Relaxed structures from a DFT study of the aqueous equilibrium [Cu(C2H3N3)(H2O)5]²⁺ + C2H3N3 ⇌ [Cu(C2H3N3)2(H2O)3]²⁺ + 2 H2O; ligand, in any protonation state: 1,2,4-triazole

They can include metastable forms and fragments. Learned potentials proposed many of the starting structures.

A dissolved species (4 C, 1 Cu, 14 H, 6 N and 4 O atoms, charge +2, doublet), relaxed in B3LYP-D4 in a continuum of water:
29
pbc="F F F"
Cu 0.038 -0.007 -0.042
C 2.564 -0.83 2.989
N 3.437 -0.067 2.275
C 2.78 0.334 1.167
N 1.561 -0.164 1.21
N 1.419 -0.898 2.355
H 2.801 -1.303 3.94
H 3.194 0.961 0.381
C -3.415 1.005 -1.86
N -3.105 -0.027 -2.692
C -1.933 -0.533 -2.256
N -1.552 0.163 -1.204
N -2.481 1.133 -0.95
H -4.308 1.619 -1.954
H -1.403 -1.371 -2.703
O -1.021 -1.355 1.254
O -0.733 1.883 1.047
O 0.797 -1.764 -1.301
O 1.209 1.276 -1.312
H 4.401 0.159 2.526
H -3.649 -0.354 -3.492
H -0.387 -1.438 2.003
H -1.826 -0.96 1.626
H -0.966 1.701 1.971
H -1.588 1.947 0.569
H 1.752 -1.885 -1.176
H 0.404 -2.6 -1.004
H 0.979 1.166 -2.249
H 1.032 2.211 -1.119

A dissolved species (4 C, 1 Cu, 12 H, 6 N and 3 O atoms, charge +2, doublet), relaxed in B3LYP-D4 in a continuum of water:
26
pbc="F F F"
Cu -0.088 0.059 -0.084
C 1.695 -1.438 -3.373
N 2.163 -0.169 -3.527
C 1.668 0.552 -2.5
N 0.932 -0.249 -1.755
N 0.947 -1.503 -2.3
H 1.921 -2.26 -4.051
H 1.852 1.61 -2.328
C -2.226 -0.313 2.027
N -2.833 0.443 2.964
C -2.296 1.69 2.866
N -1.396 1.707 1.914
N -1.357 0.445 1.389
H -2.429 -1.365 1.84
H -2.584 2.532 3.493
O -0.809 -1.849 -0.302
O 1.659 -0.458 1.277
O 0.291 2.073 -0.137
H 2.77 0.175 -4.273
H -3.556 0.136 3.617
H -0.636 -2.422 0.464
H -0.269 -2.209 -1.046
H 1.391 -0.647 2.191
H 2.14 -1.25 0.991
H -0.179 2.411 0.663
H 1.229 2.298 -0.02

A dissolved species (4 C, 1 Cu, 10 H, 6 N and 2 O atoms, charge +2, doublet), relaxed in B3LYP-D4 in a continuum of water:
23
pbc="F F F"
Cu 0.338 -1.141 -0.064
C -0.555 0.462 -2.413
N 0.355 0.254 -1.458
C 1.295 1.231 -1.645
N 1.004 2.016 -2.659
N -0.161 1.515 -3.126
H -1.462 -0.112 -2.592
H 2.181 1.345 -1.023
C -1.043 0.571 3.303
N -1.27 1.645 2.497
C -0.867 1.295 1.26
N -0.413 0.057 1.316
N -0.521 -0.403 2.6
H -1.267 0.546 4.367
H -0.915 1.934 0.381
O 0.319 -2.585 1.313
O 1 -2.494 -1.378
H -0.632 1.935 -3.929
H -1.67 2.544 2.772
H 0.107 -2.14 2.169
H 1.153 -3.072 1.435
H 1.484 -3.257 -1.017
H 1.541 -2.149 -2.109

A dissolved species (4 C, 1 Cu, 14 H, 6 N and 4 O atoms, charge +2, doublet), relaxed in B3LYP-D4 in a continuum of water:
29
pbc="F F F"
Cu -0.039 0.011 1.036
C 2.121 2.103 -1.674
N 0.986 2.844 -1.797
C 0.094 2.326 -0.924
N 0.669 1.319 -0.302
N 1.945 1.17 -0.769
H 3.029 2.277 -2.248
H -0.921 2.685 -0.772
C -2.109 -2.016 -1.801
N -0.919 -2.64 -2.014
C -0.045 -2.112 -1.13
N -0.683 -1.211 -0.413
N -1.982 -1.143 -0.83
H -3.018 -2.224 -2.361
H 1.001 -2.39 -1.035
O -0.619 -1.296 2.514
O 2.146 -0.994 1.004
O -2.249 0.936 1.007
O 0.482 1.276 2.563
H 1.303 1.774 2.414
H -2.581 0.286 0.35
H -1.557 -1.542 2.446
H 2.629 -0.803 1.822
H 0.835 3.637 -2.423
H -0.723 -3.365 -2.706
H 0.607 0.811 3.407
H -0.132 -2.136 2.467
H 2.483 -0.343 0.352
H -2.753 0.759 1.816

A dissolved species (4 C, 1 Cu, 10 H, 6 N and 2 O atoms, charge +2, doublet), relaxed in B3LYP-D4 in a continuum of water:
23
pbc="F F F"
Cu -0.004 0.017 0.002
C 1.819 0.931 -2.22
N 1.742 1.086 -3.556
C 0.486 0.704 -3.922
N -0.185 0.329 -2.863
N 0.657 0.473 -1.794
H 2.693 1.151 -1.61
H 0.117 0.716 -4.946
C -0.49 -0.699 3.922
N -1.805 -0.829 3.592
C -1.893 -0.628 2.263
N -0.679 -0.387 1.806
N 0.208 -0.43 2.847
H -0.099 -0.805 4.932
H -2.811 -0.66 1.68
O -1.807 -0.287 -0.841
O 1.786 0.365 0.858
H 2.483 1.425 -4.172
H -2.578 -1.038 4.226
H -1.64 -0.202 -1.813
H -2.194 -1.168 -0.696
H 1.662 0.088 1.8
H 2.532 -0.154 0.509

A dissolved species (4 C, 1 Cu, 12 H, 6 N and 3 O atoms, charge +2, doublet), relaxed in B3LYP-D4 in a continuum of water:
26
pbc="F F F"
Cu 0.025 0.157 -0.121
C -3.531 0.173 1.78
N -2.831 0.765 2.786
C -1.557 0.88 2.355
N -1.49 0.376 1.139
N -2.73 -0.071 0.772
H -4.594 -0.054 1.825
H -0.738 1.314 2.922
C 2.702 -0.229 -1.362
N 1.431 0.151 -1.508
C 1.324 0.516 -2.822
N 2.458 0.38 -3.476
N 3.309 -0.091 -2.539
H 3.178 -0.591 -0.453
H 0.405 0.88 -3.275
O 1.252 1.144 1.219
O 0.595 -1.874 0.691
O -1.382 -0.359 -1.522
H -3.195 1.069 3.69
H 4.283 -0.298 -2.765
H 1.806 0.524 1.724
H 1.875 1.762 0.799
H -0.15 -2.356 1.084
H 0.96 -2.479 0.025
H -1.201 -1.201 -1.973
H -2.205 -0.49 -0.993

A dissolved species with 12 outer waters (4 C, 1 Cu, 36 H, 6 N and 15 O atoms, charge +2, doublet), relaxed in B3LYP-D4 in a continuum of water:
62
pbc="F F F"
Cu -0.388 1.019 0.974
C -3.655 1.469 3.328
N -2.74 1.796 4.276
C -1.533 1.681 3.687
N -1.709 1.299 2.436
N -3.05 1.164 2.203
H -4.731 1.458 3.493
H -0.578 1.874 4.167
C 1.897 0.051 -0.65
N 0.909 0.94 -0.526
C 0.933 1.652 -1.686
N 1.883 1.242 -2.503
N 2.481 0.232 -1.828
H 2.186 -0.707 0.075
H 0.251 2.467 -1.915
O 1.104 1.084 2.342
O -0.645 -1.285 0.909
O -1.873 1.483 -0.336
H -2.93 2.08 5.267
H 3.227 -0.324 -2.288
H 1.261 0.149 2.646
H 1.975 1.417 1.987
H -1.614 -1.465 1.026
H -0.422 -1.637 0.014
H -1.889 0.877 -1.133
H -2.719 1.362 0.134
O -0.204 -2.186 -1.659
H 0.656 -2.452 -2.066
H -0.806 -2.955 -1.765
O 3.996 -1.196 -3.669
H 4.95 -1.343 -3.753
H 3.751 -0.526 -4.355
O 1.246 -1.557 2.833
H 0.887 -1.869 3.677
H 0.507 -1.645 2.181
O 3.472 2.015 1.507
H 3.49 2.515 0.655
H 4.099 1.287 1.384
O 2.896 0.844 -5.151
H 3.479 1.551 -5.465
H 2.491 1.191 -4.325
O 2.103 -3.088 -2.859
H 2.8 -2.471 -3.177
H 2.568 -3.714 -2.284
O 3.507 3.549 -0.787
H 3.346 3.09 -1.627
H 4.363 3.989 -0.909
O -1.826 -0.173 -2.392
H -1.125 -0.86 -2.232
H -1.663 0.189 -3.276
O -3.306 2.518 6.88
H -2.899 1.934 7.541
H -3.008 3.409 7.123
O -3.849 -1.925 -1.547
H -3.255 -1.249 -1.938
H -3.357 -2.763 -1.674
O -3.342 -1.55 1.138
H -3.477 -0.608 1.361
H -3.597 -1.641 0.187
O -2.152 -4.171 -1.852
H -2.214 -4.691 -2.669
H -2.161 -4.827 -1.136

A dissolved species with 12 outer waters (4 C, 1 Cu, 38 H, 6 N and 16 O atoms, charge +2, doublet), relaxed in B3LYP-D4 in a continuum of water:
65
pbc="F F F"
Cu 0.207 0.092 0.405
C 3.186 -0.035 3.17
N 3.988 0.072 2.081
C 3.163 0.164 1.017
N 1.916 0.113 1.44
N 1.924 -0.01 2.803
H 3.548 -0.117 4.192
H 3.485 0.259 -0.015
C -3.518 0.916 -1
N -3.144 0.093 -2.012
C -1.908 -0.346 -1.695
N -1.551 0.183 -0.541
N -2.566 0.986 -0.097
H -4.474 1.433 -0.953
H -1.311 -1.017 -2.306
O -0.673 -0.746 2.095
O -0.387 2.383 1.161
O 0.595 -2.118 -0.448
O 1.188 0.934 -1.174
H 5.036 0.076 2.064
H -3.699 -0.154 -2.874
H -0.025 -0.64 2.819
H -1.535 -0.32 2.401
H -0.179 2.433 2.122
H -1.348 2.24 1.091
H 1.541 -2.363 -0.326
H 0.072 -2.718 0.132
H 1.735 0.32 -1.725
H 0.608 1.454 -1.791
O 0.535 -2.327 -3.157
H 0.663 -3.24 -3.456
H 0.46 -2.379 -2.17
O -5.113 -3.246 -4.102
H -5.693 -3.58 -4.805
H -4.31 -3.787 -4.172
O 0.089 4.37 -0.651
H -0.555 5.081 -0.516
H -0.07 3.728 0.085
O -4.616 -0.55 -4.215
H -4.782 -1.525 -4.239
H -4.177 -0.344 -5.055
O 6.748 0.068 2.097
H 7.148 0.859 1.701
H 7.137 -0.675 1.607
O 0.344 2.203 3.817
H 0.97 2.84 4.193
H 0.859 1.38 3.671
O -2.972 0.364 2.691
H -3.021 0.807 1.819
H -2.808 1.078 3.356
O -2.295 2.173 4.626
H -2.629 3.076 4.518
H -1.335 2.227 4.411
O 2.711 -0.806 -2.604
H 3.246 -0.467 -3.336
H 2.003 -1.369 -3.009
O -1.094 -3.373 1.33
H -0.723 -4.012 1.956
H -1.019 -2.499 1.776
O 3.333 -2.556 -0.532
H 3.308 -1.951 -1.308
H 3.549 -3.425 -0.9
O -0.289 2.597 -2.688
H -0.245 3.322 -2.014
H -1.23 2.374 -2.761
